Relaxed surfaces of W2N3 (P63/mmc)

Miller indices refer to the conventional cell with roughly a = 2.9 Å, c = 16.0 Å. A slab's termination, or an adsorbate's site, needn't be the most stable one. Unless it was free, the lattice is the bulk crystal's, which may come from another functional.

A (0001) slab (6 N and 4 W atoms), relaxed in r2SCAN:
10
Lattice="2.8945 0 0 -1.4473 2.5067 0 0 0 27.8225" pbc="T T F"
N 0 1.671 7.379
W 1.447 0.836 8.484
N 0 1.671 9.948
W 1.447 0.836 11.409
N 0 1.671 12.515
N 1.447 0.836 15.307
W 0 1.671 16.413
N 1.447 0.836 17.875
W 0 1.671 19.338
N 1.447 0.836 20.444

A (0001) slab with O added as an adsorbate (18 N, 1 O and 12 W atoms), relaxed in r2SCAN with the first 21 atoms held:
31
Lattice="0 5.0134 0 -4.3418 2.5067 0 0 0 27.8225" pbc="T T F"
N -2.895 1.671 6.129
N 0 1.671 6.129
N -1.447 4.178 6.129
W -1.447 0.836 7.234
W -2.895 3.342 7.234
W 0 3.342 7.234
N -2.895 1.671 8.698
N 0 1.671 8.698
N -1.447 4.178 8.698
W -1.447 0.836 10.159
W -2.895 3.342 10.159
W 0 3.342 10.159
N -2.895 1.671 11.265
N 0 1.671 11.265
N -1.447 4.178 11.265
N -1.447 0.836 14.057
N -2.895 3.342 14.057
N 0 3.342 14.057
W -2.895 1.671 15.163
W 0 1.671 15.163
W -1.447 4.178 15.163
N -2.813 3.295 16.562
N 0 3.437 16.562
N -1.529 5.802 16.562
W -2.895 1.671 17.983
W -1.447 4.178 17.983
N -2.785 3.279 19.189
N 0 3.469 19.189
N -1.557 5.786 19.189
W 0 1.671 19.795
O 0 1.671 21.494

A (0001) slab (18 N and 12 W atoms), relaxed in r2SCAN with the first 21 atoms held:
30
Lattice="0 5.0134 0 -4.3418 2.5067 0 0 0 27.8225" pbc="T T F"
N -2.895 1.671 6.129
N 0 1.671 6.129
N -1.447 4.178 6.129
W -1.447 0.836 7.234
W -2.895 3.342 7.234
W 0 3.342 7.234
N -2.895 1.671 8.698
N 0 1.671 8.698
N -1.447 4.178 8.698
W -1.447 0.836 10.159
W -2.895 3.342 10.159
W 0 3.342 10.159
N -2.895 1.671 11.265
N 0 1.671 11.265
N -1.447 4.178 11.265
N -1.447 0.836 14.057
N -2.895 3.342 14.057
N 0 3.342 14.057
W -2.895 1.671 15.163
W 0 1.671 15.163
W -1.447 4.178 15.163
N -2.816 3.297 16.54
N 0 3.433 16.54
N -1.526 5.804 16.54
W -2.895 1.671 18.012
W -1.447 4.178 18.012
W 0 1.671 19.218
N -2.751 3.259 19.276
N 0 3.508 19.276
N -1.591 5.766 19.276

A (0001) slab (18 N and 12 W atoms), relaxed in HSE06+D4 with the first 21 atoms held:
30
Lattice="0 5.0134 0 -4.3418 2.5067 0 0 0 27.8225" pbc="T T F"
N -2.895 1.671 6.129
N 0 1.671 6.129
N -1.447 4.178 6.129
W -1.447 0.836 7.234
W -2.895 3.342 7.234
W 0 3.342 7.234
N -2.895 1.671 8.698
N 0 1.671 8.698
N -1.447 4.178 8.698
W -1.447 0.836 10.159
W -2.895 3.342 10.159
W 0 3.342 10.159
N -2.895 1.671 11.265
N 0 1.671 11.265
N -1.447 4.178 11.265
N -1.447 0.836 14.057
N -2.895 3.342 14.057
N 0 3.342 14.057
W -2.895 1.671 15.163
W 0 1.671 15.163
W -1.447 4.178 15.163
N -1.447 0.836 16.606
N -2.895 3.342 16.606
N 0 3.342 16.606
W -2.895 1.671 18.052
W 0 1.671 18.052
W -1.447 4.178 18.052
N -1.447 0.836 19.145
N -2.895 3.342 19.145
N 0 3.342 19.145

A (0001) slab with O added as an adsorbate (18 N, 1 O and 12 W atoms), relaxed in HSE06+D4 with the first 21 atoms held:
31
Lattice="0 5.0134 0 -4.3418 2.5067 0 0 0 27.8225" pbc="T T F"
N -2.895 1.671 6.129
N 0 1.671 6.129
N -1.447 4.178 6.129
W -1.447 0.836 7.234
W -2.895 3.342 7.234
W 0 3.342 7.234
N -2.895 1.671 8.698
N 0 1.671 8.698
N -1.447 4.178 8.698
W -1.447 0.836 10.159
W -2.895 3.342 10.159
W 0 3.342 10.159
N -2.895 1.671 11.265
N 0 1.671 11.265
N -1.447 4.178 11.265
N -1.447 0.836 14.057
N -2.895 3.342 14.057
N 0 3.342 14.057
W -2.895 1.671 15.163
W 0 1.671 15.163
W -1.447 4.178 15.163
N -2.801 3.289 16.552
N 0 3.45 16.552
N -1.54 5.795 16.552
W -2.895 1.671 17.955
W -1.447 4.178 17.955
N -2.783 3.278 19.145
N 0 3.471 19.145
N -1.559 5.784 19.145
W 0 1.671 19.73
O 0 1.671 21.416
